Relaxed point defects in In4Se5S (I-4m2)

Each is one defect in a periodic cell, named by the atoms that it adds and removes. Nearby atoms may have rearranged, and its site needn't be the most stable one. Unless it was free, the lattice is the bulk crystal's, which may come from another functional.

One interstitial Cu atom (CuIn32S8Se40), relaxed in r2SCAN+rVV10 with the lattice free:
81
Lattice="7.9048 7.9154 0 7.9634 -7.9739 0 -11.9451 11.9609 -16.8569" pbc="T T T"
In -1.743 7.938 -15.671
In -6.232 7.974 -15.671
S -8 9.835 -15.567
S 0.022 9.801 -15.567
S -0.092 14.027 -15.567
S -7.937 14.051 -15.567
In -6.192 15.914 -15.606
In -1.841 15.887 -15.606
Se -3.986 6.191 -15.494
Se -3.988 9.721 -15.494
Se -4.019 14.109 -15.448
Se -4.014 17.692 -15.448
In -3.964 5.813 -12.806
Se 2.141 7.926 -12.791
Se -5.809 7.951 -12.843
Se -2.166 7.961 -12.843
In -4.01 10.099 -12.806
In 3.941 10.081 -12.758
In -4.011 13.747 -12.758
Se -2.21 15.901 -12.791
Se -1.989 3.988 -12.678
Se -5.985 11.924 -12.678
Se -2.033 11.924 -12.688
Se 1.964 11.904 -12.688
In -0.031 7.937 -11.388
In -7.943 7.975 -11.388
In -1.985 11.906 -10.053
In 1.916 11.922 -10.053
In 1.943 3.947 -10.039
In -1.954 3.991 -10.039
Se -3.967 5.877 -9.964
Se -4.008 10.035 -9.964
Se 3.963 5.823 -9.938
Se 3.931 10.031 -9.938
Se -0.016 2.06 -9.699
Se 7.926 5.845 -9.712
Se 0.005 5.879 -9.699
Se -0.032 10.008 -9.712
In 3.947 7.927 -8.429
In -3.987 7.956 -8.422
Se 6.018 3.932 -7.177
Se -1.909 3.969 -7.166
Se 1.898 3.969 -7.166
Se 1.876 11.922 -7.177
Se 1.875 -0.011 -6.902
Se 6.077 -0.025 -6.902
In 7.939 2.007 -6.855
In 7.918 5.873 -6.855
Se 6.043 7.897 -6.901
Se 1.851 7.957 -6.901
In -0.001 2.014 -6.841
In -0.009 5.924 -6.841
In 3.992 -3.99 -5.504
In 3.961 3.954 -5.504
Se 7.944 -1.978 -4.193
Se 0.009 1.942 -4.193
Se 7.944 1.984 -4.164
Se 7.914 5.896 -4.164
Se 3.959 -1.835 -4.071
In 1.845 -0.007 -4.09
In 6.107 -0.028 -4.09
In 9.779 -0.03 -4.086
Se 3.994 1.8 -4.071
Se 11.9 1.771 -4.07
Se 3.958 6.108 -4.07
In 6.078 7.91 -4.086
Cu 7.929 3.94 -2.525
S 5.765 -3.989 -1.387
Se 10.124 -0.057 -1.414
Se 2.189 -0.011 -1.417
Se 5.763 -0.024 -1.417
Se 13.697 -0.037 -1.414
S 9.908 3.928 -1.378
S 2.188 3.954 -1.387
S 5.949 3.952 -1.378
In 3.933 -2.212 -1.263
In 4.02 2.177 -1.263
In 11.838 2.151 -1.263
In 4.019 5.729 -1.263
In 0.01 -0.002 0.001
In 7.942 -0.034 0.001
